Relaxed surfaces of BeB9O16H3 (P1)

Miller indices refer to the conventional cell with roughly a = 10.8 Å, b = 4.2 Å, c = 4.4 Å, alpha = 90.0°, beta = 90.1°, gamma = 90.0°. A slab's termination, or an adsorbate's site, needn't be the most stable one. Unless it was free, the lattice is the bulk crystal's, which may come from another functional.

A (100) slab (9 B, 1 Be, 3 H and 16 O atoms), relaxed in r2SCAN with the first 12 atoms held:
29
Lattice="4.1963 0 0 -0.0375 4.43 0 0 0 23.1128" pbc="T T F"
O 3.756 0.763 9.419
H 1.849 0.688 10.257
O 3.811 3.13 10.67
Be -0.01 1.563 10.863
O 1.555 1.248 11.002
H 2.96 3.334 11.099
B 2.101 0.833 12.325
O 3.538 1.121 12.286
O 1.766 3.92 12.575
O 1.446 1.739 13.323
B 4.15 1.523 13.564
B 2.067 3.068 13.633
O 1.576 3.877 6.907
O 3.356 0.996 7.002
B 2.055 0.69 7.134
O 1.263 1.692 7.79
B 3.962 1.572 8.115
B 1.874 3.083 8.052
O 3.39 2.924 8.332
O 1.318 3.588 9.238
B 4.119 3.761 9.403
O 3.536 2.882 13.852
O 3.915 0.694 14.644
B 4.105 3.789 14.938
O 1.424 3.434 14.985
B 2.155 3.287 16.239
O 3.495 3.399 16.168
H 0.579 3.029 17.322
O 1.547 3.051 17.397
